Relaxed surfaces of Pt12Si5 (P4/n)

Miller indices refer to the conventional cell with roughly a = 13.6 Å, c = 5.6 Å. A slab's termination, or an adsorbate's site, needn't be the most stable one. Unless it was free, the lattice is the bulk crystal's, which may come from another functional.

A (100) slab (48 Pt and 20 Si atoms), relaxed in RPBE:
68
Lattice="5.6295 0 0 0 13.629 0 0 0 26.8567" pbc="T T F"
Pt 2.298 12.806 7.347
Pt 0.107 5.918 7.42
Si 5.605 11.95 7.631
Si 2.418 5.114 7.725
Pt 5.045 0.618 7.82
Pt 4.037 10.113 7.828
Pt 4.019 3.304 7.888
Pt 2.995 7.412 7.911
Pt 1.281 9.935 7.859
Pt 1.142 3.067 7.952
Si 5.328 8.102 8.195
Si 2.743 1.278 8.297
Pt 4.024 12.285 9.618
Pt 4.017 5.468 9.712
Pt 1.233 12.217 9.77
Pt 1.176 5.366 9.868
Si 2.647 10.176 9.908
Si 5.368 3.326 9.971
Pt 1.169 8.183 10.128
Pt 1.236 1.403 10.271
Pt 4.01 8.259 10.505
Pt 4.025 1.268 10.588
Si 5.373 12.871 11.555
Si 2.75 5.798 11.711
Pt 1.189 10.433 11.924
Pt 3.993 10.755 11.992
Pt 4.13 3.662 12.067
Pt 1.299 3.869 12.211
Pt 5.333 6.306 12.158
Pt 2.252 13.046 12.307
Si 2.617 1.823 12.575
Si 5.335 8.688 12.582
Pt 2.251 7.895 12.733
Pt 0.101 1.322 12.932
Pt 5.528 12.307 13.925
Pt 3.378 5.734 14.124
Si 0.294 4.941 14.275
Si 3.013 11.806 14.282
Pt 3.378 0.583 14.55
Pt 4.33 9.76 14.646
Pt 0.297 7.323 14.698
Pt 1.5 9.967 14.789
Pt 1.637 2.874 14.865
Pt 4.44 3.196 14.933
Si 2.879 7.831 15.146
Si 0.256 0.758 15.302
Pt 1.604 12.361 16.269
Pt 1.62 5.37 16.352
Pt 4.393 12.226 16.585
Pt 4.46 5.447 16.728
Si 2.983 3.453 16.948
Si 0.262 10.303 16.885
Pt 4.453 8.263 16.989
Pt 4.397 1.412 17.086
Pt 1.613 8.161 17.144
Pt 1.605 1.344 17.238
Si 2.886 12.351 18.559
Si 0.301 5.527 18.661
Pt 2.635 6.217 18.945
Pt 4.488 10.562 18.904
Pt 1.592 3.516 19.028
Pt 4.348 3.694 18.997
Pt 1.611 10.325 18.969
Pt 0.584 13.011 19.036
Si 3.211 8.515 19.131
Si 0.025 1.679 19.226
Pt 5.522 7.711 19.437
Pt 3.331 0.823 19.51

A (100) slab with H added as an adsorbate (1 H, 96 Pt and 40 Si atoms), relaxed in RPBE with the first 68 atoms held:
137
Lattice="11.2591 0 0 0 13.629 0 0 0 26.8567" pbc="T T F"
Pt 2.298 12.806 6.097
Pt 7.928 12.806 6.097
Pt 0.107 5.918 6.17
Pt 5.737 5.918 6.17
Si 5.605 11.95 6.381
Si 11.235 11.95 6.381
Si 2.418 5.114 6.475
Si 8.048 5.114 6.475
Pt 5.045 0.618 6.57
Pt 10.675 0.618 6.57
Pt 4.019 3.304 6.638
Pt 9.648 3.304 6.638
Pt 1.281 9.935 6.609
Pt 6.911 9.935 6.609
Pt 4.037 10.113 6.578
Pt 9.667 10.113 6.578
Pt 1.142 3.067 6.702
Pt 6.771 3.067 6.702
Pt 2.995 7.412 6.661
Pt 8.625 7.412 6.661
Si 5.328 8.102 6.945
Si 10.958 8.102 6.945
Si 2.743 1.278 7.047
Si 8.373 1.278 7.047
Pt 4.024 12.285 8.368
Pt 9.654 12.285 8.368
Pt 4.017 5.468 8.462
Pt 9.646 5.468 8.462
Pt 1.233 12.217 8.52
Pt 6.862 12.217 8.52
Pt 1.176 5.366 8.618
Pt 6.806 5.366 8.618
Si 5.368 3.326 8.721
Si 10.998 3.326 8.721
Si 2.647 10.176 8.658
Si 8.276 10.176 8.658
Pt 1.169 8.183 8.878
Pt 6.799 8.183 8.878
Pt 1.236 1.403 9.021
Pt 6.866 1.403 9.021
Pt 4.025 1.268 9.338
Pt 9.655 1.268 9.338
Pt 4.01 8.259 9.255
Pt 9.639 8.259 9.255
Si 5.373 12.871 10.305
Si 11.003 12.871 10.305
Si 2.75 5.798 10.461
Si 8.38 5.798 10.461
Pt 1.189 10.433 10.674
Pt 6.819 10.433 10.674
Pt 3.993 10.755 10.742
Pt 9.622 10.755 10.742
Pt 4.13 3.662 10.817
Pt 9.759 3.662 10.817
Pt 5.333 6.306 10.908
Pt 10.962 6.306 10.908
Pt 1.299 3.869 10.961
Pt 6.929 3.869 10.961
Pt 2.252 13.046 11.057
Pt 7.881 13.046 11.057
Si 2.617 1.823 11.325
Si 8.246 1.823 11.325
Si 5.335 8.688 11.332
Si 10.965 8.688 11.332
Pt 2.251 7.895 11.483
Pt 7.881 7.895 11.483
Pt 0.101 1.322 11.682
Pt 5.731 1.322 11.682
Pt 5.517 12.307 12.665
Pt 11.166 12.307 12.68
Pt 3.376 5.732 12.872
Pt 9.003 5.736 12.873
Si 0.285 4.946 13.026
Si 5.914 4.935 13.023
Si 3.004 11.807 13.046
Si 8.642 11.807 13.03
Pt 3.355 0.581 13.307
Pt 9.013 0.584 13.296
Pt 0.298 7.333 13.447
Pt 5.927 7.315 13.445
Pt 4.322 9.753 13.393
Pt 9.955 9.761 13.399
Pt 1.492 9.979 13.545
Pt 7.123 9.966 13.528
Pt 1.627 2.874 13.621
Pt 7.258 2.869 13.607
Pt 4.431 3.19 13.686
Pt 10.064 3.194 13.676
Si 2.864 7.828 13.895
Si 8.499 7.833 13.892
Si 0.261 0.75 14.064
Si 5.856 0.758 14.052
Pt 7.221 12.363 15.005
Pt 1.606 5.373 15.098
Pt 7.233 5.359 15.104
Pt 1.574 12.348 15.081
Pt 4.386 12.225 15.317
Pt 10.006 12.237 15.327
Pt 4.446 5.442 15.481
Pt 10.077 5.443 15.471
Si 0.229 10.305 15.637
Si 5.881 10.297 15.618
Si 8.609 3.448 15.69
Si 2.962 3.45 15.702
Pt 4.441 8.254 15.733
Pt 10.069 8.254 15.737
Pt 4.37 1.417 15.842
Pt 10.015 1.411 15.832
Pt 1.599 8.171 15.897
Pt 7.229 8.158 15.887
Pt 1.58 1.308 16.022
Pt 7.215 1.345 15.975
Si 2.892 12.362 17.289
Si 8.502 12.362 17.29
Si 0.283 5.534 17.409
Si 5.919 5.535 17.414
Pt 4.48 10.567 17.641
Pt 4.337 3.701 17.749
Pt 9.968 3.699 17.747
Pt 2.619 6.223 17.691
Pt 8.257 6.22 17.689
Pt 1.599 10.333 17.711
Pt 7.227 10.335 17.702
Pt 10.1 10.563 17.657
Pt 1.573 3.521 17.762
Pt 7.211 3.52 17.765
Pt 6.2 13.014 17.784
Si 3.203 8.522 17.873
Si 8.824 8.523 17.871
Si 5.651 1.686 17.968
Si 11.253 1.677 17.984
Pt 0.648 13.022 18.057
Pt 8.905 0.841 18.249
Pt 5.518 7.723 18.184
Pt 11.144 7.721 18.186
Pt 3.352 0.816 18.277
H 0.538 12.618 19.575

A (100) slab with H added as an adsorbate (1 H, 96 Pt and 40 Si atoms), relaxed in RPBE with the first 68 atoms held:
137
Lattice="11.2591 0 0 0 13.629 0 0 0 26.8567" pbc="T T F"
Pt 2.298 12.806 6.097
Pt 7.928 12.806 6.097
Pt 0.107 5.918 6.17
Pt 5.737 5.918 6.17
Si 5.605 11.95 6.381
Si 11.235 11.95 6.381
Si 2.418 5.114 6.475
Si 8.048 5.114 6.475
Pt 5.045 0.618 6.57
Pt 10.675 0.618 6.57
Pt 4.019 3.304 6.638
Pt 9.648 3.304 6.638
Pt 1.281 9.935 6.609
Pt 6.911 9.935 6.609
Pt 4.037 10.113 6.578
Pt 9.667 10.113 6.578
Pt 1.142 3.067 6.702
Pt 6.771 3.067 6.702
Pt 2.995 7.412 6.661
Pt 8.625 7.412 6.661
Si 5.328 8.102 6.945
Si 10.958 8.102 6.945
Si 2.743 1.278 7.047
Si 8.373 1.278 7.047
Pt 4.024 12.285 8.368
Pt 9.654 12.285 8.368
Pt 4.017 5.468 8.462
Pt 9.646 5.468 8.462
Pt 1.233 12.217 8.52
Pt 6.862 12.217 8.52
Pt 1.176 5.366 8.618
Pt 6.806 5.366 8.618
Si 5.368 3.326 8.721
Si 10.998 3.326 8.721
Si 2.647 10.176 8.658
Si 8.276 10.176 8.658
Pt 1.169 8.183 8.878
Pt 6.799 8.183 8.878
Pt 1.236 1.403 9.021
Pt 6.866 1.403 9.021
Pt 4.025 1.268 9.338
Pt 9.655 1.268 9.338
Pt 4.01 8.259 9.255
Pt 9.639 8.259 9.255
Si 5.373 12.871 10.305
Si 11.003 12.871 10.305
Si 2.75 5.798 10.461
Si 8.38 5.798 10.461
Pt 1.189 10.433 10.674
Pt 6.819 10.433 10.674
Pt 3.993 10.755 10.742
Pt 9.622 10.755 10.742
Pt 4.13 3.662 10.817
Pt 9.759 3.662 10.817
Pt 5.333 6.306 10.908
Pt 10.962 6.306 10.908
Pt 1.299 3.869 10.961
Pt 6.929 3.869 10.961
Pt 2.252 13.046 11.057
Pt 7.881 13.046 11.057
Si 2.617 1.823 11.325
Si 8.246 1.823 11.325
Si 5.335 8.688 11.332
Si 10.965 8.688 11.332
Pt 2.251 7.895 11.483
Pt 7.881 7.895 11.483
Pt 0.101 1.322 11.682
Pt 5.731 1.322 11.682
Pt 5.515 12.305 12.667
Pt 11.155 12.306 12.676
Pt 3.371 5.73 12.87
Pt 9.004 5.731 12.869
Si 0.292 4.944 13.03
Si 5.914 4.939 13.025
Si 3.009 11.801 13.03
Si 8.64 11.805 13.027
Pt 3.366 0.581 13.305
Pt 9.005 0.586 13.298
Pt 5.93 7.318 13.445
Pt 4.315 9.745 13.388
Pt 9.945 9.745 13.382
Pt 0.296 7.328 13.459
Pt 1.486 9.976 13.538
Pt 7.116 9.971 13.529
Pt 1.627 2.871 13.63
Pt 7.258 2.876 13.612
Pt 4.431 3.19 13.681
Pt 10.063 3.197 13.679
Si 2.848 7.823 13.903
Si 8.498 7.825 13.897
Si 0.253 0.758 14.058
Si 5.873 0.764 14.053
Pt 1.59 12.367 15.032
Pt 7.218 12.373 15.003
Pt 1.617 5.388 15.109
Pt 7.244 5.37 15.106
Pt 4.386 12.233 15.322
Pt 10.002 12.226 15.317
Pt 4.459 5.448 15.469
Pt 10.084 5.467 15.467
Si 0.239 10.322 15.638
Si 5.87 10.299 15.613
Si 2.975 3.458 15.695
Si 8.615 3.461 15.692
Pt 4.435 8.254 15.732
Pt 10.067 8.289 15.748
Pt 4.384 1.421 15.841
Pt 10.018 1.417 15.833
Pt 1.595 8.221 15.914
Pt 7.227 8.17 15.886
Pt 1.585 1.331 16.022
Pt 7.23 1.352 15.99
Si 2.895 12.375 17.288
Si 8.489 12.376 17.281
Si 5.921 5.544 17.409
Si 0.292 5.564 17.403
Pt 4.477 10.581 17.645
Pt 4.34 3.711 17.744
Pt 9.968 3.729 17.743
Pt 2.638 6.243 17.677
Pt 8.257 6.23 17.696
Pt 7.224 10.346 17.696
Pt 10.086 10.577 17.697
Pt 7.214 3.534 17.767
Pt 1.582 3.551 17.761
Pt 1.6 10.338 17.791
Pt 6.196 13.03 17.782
Si 3.218 8.535 17.88
Si 8.81 8.529 17.887
Pt 0.626 13.049 17.916
Si 0.012 1.72 17.981
Si 5.652 1.702 17.974
Pt 5.531 7.732 18.185
Pt 11.128 7.733 18.197
Pt 3.345 0.829 18.273
Pt 8.972 0.828 18.26
H 0.281 11.442 18.705

A (100) slab with CO added as an adsorbate (1 C, 1 O, 96 Pt and 40 Si atoms), relaxed in RPBE with the first 68 atoms held:
138
Lattice="11.2591 0 0 0 13.629 0 0 0 26.8567" pbc="T T F"
Pt 2.298 12.806 6.097
Pt 7.928 12.806 6.097
Pt 0.107 5.918 6.17
Pt 5.737 5.918 6.17
Si 5.605 11.95 6.381
Si 11.235 11.95 6.381
Si 2.418 5.114 6.475
Si 8.048 5.114 6.475
Pt 5.045 0.618 6.57
Pt 10.675 0.618 6.57
Pt 4.019 3.304 6.638
Pt 9.648 3.304 6.638
Pt 1.281 9.935 6.609
Pt 6.911 9.935 6.609
Pt 4.037 10.113 6.578
Pt 9.667 10.113 6.578
Pt 1.142 3.067 6.702
Pt 6.771 3.067 6.702
Pt 2.995 7.412 6.661
Pt 8.625 7.412 6.661
Si 5.328 8.102 6.945
Si 10.958 8.102 6.945
Si 2.743 1.278 7.047
Si 8.373 1.278 7.047
Pt 4.024 12.285 8.368
Pt 9.654 12.285 8.368
Pt 4.017 5.468 8.462
Pt 9.646 5.468 8.462
Pt 1.233 12.217 8.52
Pt 6.862 12.217 8.52
Pt 1.176 5.366 8.618
Pt 6.806 5.366 8.618
Si 5.368 3.326 8.721
Si 10.998 3.326 8.721
Si 2.647 10.176 8.658
Si 8.276 10.176 8.658
Pt 1.169 8.183 8.878
Pt 6.799 8.183 8.878
Pt 1.236 1.403 9.021
Pt 6.866 1.403 9.021
Pt 4.025 1.268 9.338
Pt 9.655 1.268 9.338
Pt 4.01 8.259 9.255
Pt 9.639 8.259 9.255
Si 5.373 12.871 10.305
Si 11.003 12.871 10.305
Si 2.75 5.798 10.461
Si 8.38 5.798 10.461
Pt 1.189 10.433 10.674
Pt 6.819 10.433 10.674
Pt 3.993 10.755 10.742
Pt 9.622 10.755 10.742
Pt 4.13 3.662 10.817
Pt 9.759 3.662 10.817
Pt 5.333 6.306 10.908
Pt 10.962 6.306 10.908
Pt 1.299 3.869 10.961
Pt 6.929 3.869 10.961
Pt 2.252 13.046 11.057
Pt 7.881 13.046 11.057
Si 2.617 1.823 11.325
Si 8.246 1.823 11.325
Si 5.335 8.688 11.332
Si 10.965 8.688 11.332
Pt 2.251 7.895 11.483
Pt 7.881 7.895 11.483
Pt 0.101 1.322 11.682
Pt 5.731 1.322 11.682
Pt 5.509 12.304 12.677
Pt 11.137 12.305 12.667
Pt 3.379 5.727 12.871
Pt 9.009 5.734 12.867
Si 0.305 4.939 13.027
Si 5.91 4.937 13.031
Si 3.006 11.801 13.027
Si 8.63 11.804 13.033
Pt 3.378 0.58 13.314
Pt 9.008 0.585 13.297
Pt 5.925 7.321 13.447
Pt 9.94 9.745 13.387
Pt 4.313 9.755 13.397
Pt 0.296 7.316 13.452
Pt 1.482 9.966 13.532
Pt 7.11 9.969 13.536
Pt 1.639 2.863 13.621
Pt 7.267 2.884 13.598
Pt 4.441 3.173 13.694
Pt 10.074 3.196 13.669
Si 2.855 7.824 13.896
Si 8.482 7.822 13.898
Si 0.28 0.756 14.055
Si 5.835 0.772 14.06
Pt 1.583 12.365 14.996
Pt 7.211 12.368 15.002
Pt 1.629 5.363 15.107
Pt 7.252 5.375 15.102
Pt 9.997 12.217 15.32
Pt 4.367 12.255 15.362
Pt 4.465 5.441 15.468
Pt 10.102 5.459 15.462
Si 0.234 10.296 15.62
Si 5.85 10.315 15.628
Si 2.989 3.441 15.708
Si 8.634 3.465 15.671
Pt 4.427 8.259 15.731
Pt 10.055 8.262 15.736
Pt 10.038 1.415 15.82
Pt 4.375 1.415 15.925
Pt 7.239 1.365 15.945
Pt 1.589 8.166 15.897
Pt 7.214 8.176 15.894
Pt 1.621 1.331 16.039
Si 8.51 12.349 17.302
Si 2.785 12.406 17.294
Si 0.319 5.557 17.4
Si 5.924 5.572 17.412
Pt 4.432 10.604 17.646
Pt 10.079 10.552 17.649
Pt 7.245 3.565 17.743
Pt 9.989 3.726 17.731
Pt 2.661 6.235 17.692
Pt 8.273 6.237 17.688
Pt 7.191 10.339 17.714
Pt 1.569 10.351 17.71
Pt 0.434 13.003 17.721
Pt 6.238 13.041 17.75
Pt 1.601 3.546 17.774
Pt 4.363 3.724 17.752
Si 8.8 8.532 17.879
Si 3.179 8.554 17.866
Si 0.013 1.711 17.953
Si 5.743 1.731 17.952
Pt 8.946 0.834 18.235
Pt 11.124 7.727 18.188
Pt 5.49 7.752 18.19
Pt 3.459 0.843 18.443
C 3.193 0.441 20.281
O 3.071 0.193 21.402

A (100) slab with CO added as an adsorbate (1 C, 1 O, 96 Pt and 40 Si atoms), relaxed in RPBE with the first 68 atoms held:
138
Lattice="11.2591 0 0 0 13.629 0 0 0 26.8567" pbc="T T F"
Pt 2.298 12.806 6.097
Pt 7.928 12.806 6.097
Pt 0.107 5.918 6.17
Pt 5.737 5.918 6.17
Si 5.605 11.95 6.381
Si 11.235 11.95 6.381
Si 2.418 5.114 6.475
Si 8.048 5.114 6.475
Pt 5.045 0.618 6.57
Pt 10.675 0.618 6.57
Pt 4.019 3.304 6.638
Pt 9.648 3.304 6.638
Pt 1.281 9.935 6.609
Pt 6.911 9.935 6.609
Pt 4.037 10.113 6.578
Pt 9.667 10.113 6.578
Pt 1.142 3.067 6.702
Pt 6.771 3.067 6.702
Pt 2.995 7.412 6.661
Pt 8.625 7.412 6.661
Si 5.328 8.102 6.945
Si 10.958 8.102 6.945
Si 2.743 1.278 7.047
Si 8.373 1.278 7.047
Pt 4.024 12.285 8.368
Pt 9.654 12.285 8.368
Pt 4.017 5.468 8.462
Pt 9.646 5.468 8.462
Pt 1.233 12.217 8.52
Pt 6.862 12.217 8.52
Pt 1.176 5.366 8.618
Pt 6.806 5.366 8.618
Si 5.368 3.326 8.721
Si 10.998 3.326 8.721
Si 2.647 10.176 8.658
Si 8.276 10.176 8.658
Pt 1.169 8.183 8.878
Pt 6.799 8.183 8.878
Pt 1.236 1.403 9.021
Pt 6.866 1.403 9.021
Pt 4.025 1.268 9.338
Pt 9.655 1.268 9.338
Pt 4.01 8.259 9.255
Pt 9.639 8.259 9.255
Si 5.373 12.871 10.305
Si 11.003 12.871 10.305
Si 2.75 5.798 10.461
Si 8.38 5.798 10.461
Pt 1.189 10.433 10.674
Pt 6.819 10.433 10.674
Pt 3.993 10.755 10.742
Pt 9.622 10.755 10.742
Pt 4.13 3.662 10.817
Pt 9.759 3.662 10.817
Pt 5.333 6.306 10.908
Pt 10.962 6.306 10.908
Pt 1.299 3.869 10.961
Pt 6.929 3.869 10.961
Pt 2.252 13.046 11.057
Pt 7.881 13.046 11.057
Si 2.617 1.823 11.325
Si 8.246 1.823 11.325
Si 5.335 8.688 11.332
Si 10.965 8.688 11.332
Pt 2.251 7.895 11.483
Pt 7.881 7.895 11.483
Pt 0.101 1.322 11.682
Pt 5.731 1.322 11.682
Pt 5.539 12.307 12.679
Pt 11.145 12.308 12.661
Pt 3.37 5.735 12.874
Pt 9.004 5.729 12.871
Si 0.279 4.935 13.028
Si 5.915 4.943 13.027
Si 3.021 11.805 13.015
Si 8.638 11.801 13.035
Pt 3.385 0.588 13.293
Pt 8.978 0.578 13.311
Pt 0.309 7.315 13.449
Pt 4.327 9.752 13.391
Pt 9.958 9.75 13.391
Pt 5.922 7.331 13.457
Pt 1.497 9.97 13.524
Pt 7.129 9.972 13.537
Pt 1.623 2.876 13.607
Pt 7.243 2.857 13.646
Pt 4.426 3.199 13.676
Pt 10.051 3.186 13.687
Si 2.879 7.832 13.898
Si 8.501 7.826 13.894
Si 5.895 0.746 14.073
Si 0.211 0.771 14.05
Pt 1.594 12.377 14.98
Pt 1.601 5.365 15.116
Pt 7.233 5.378 15.099
Pt 7.22 12.35 15.066
Pt 4.371 12.215 15.312
Pt 10.028 12.227 15.31
Pt 10.071 5.441 15.477
Pt 4.444 5.469 15.469
Si 0.273 10.302 15.624
Si 5.871 10.314 15.626
Si 8.581 3.448 15.706
Si 2.98 3.455 15.685
Pt 10.084 8.251 15.73
Pt 4.374 1.405 15.826
Pt 4.454 8.301 15.759
Pt 9.987 1.419 15.852
Pt 1.617 8.178 15.891
Pt 7.236 8.184 15.895
Pt 1.573 1.351 15.973
Pt 7.193 1.287 16.07
Si 2.83 12.383 17.24
Si 8.561 12.38 17.28
Si 0.283 5.538 17.411
Si 5.909 5.545 17.403
Pt 10.134 10.57 17.637
Pt 4.325 3.72 17.742
Pt 2.619 6.234 17.698
Pt 8.244 6.23 17.692
Pt 1.62 10.346 17.727
Pt 7.283 10.345 17.681
Pt 1.573 3.527 17.759
Pt 7.195 3.533 17.766
Pt 9.956 3.705 17.75
Pt 4.5 10.616 17.776
Pt 0.545 13.025 17.784
Si 3.212 8.533 17.89
Si 8.861 8.518 17.869
Si 0.012 1.697 17.976
Si 5.6 1.702 17.998
Pt 6.25 13.027 18.074
Pt 3.257 0.849 18.238
Pt 5.521 7.721 18.193
Pt 11.174 7.727 18.186
Pt 8.958 0.82 18.294
C 5.414 11.745 19.39
O 5.305 11.546 20.545
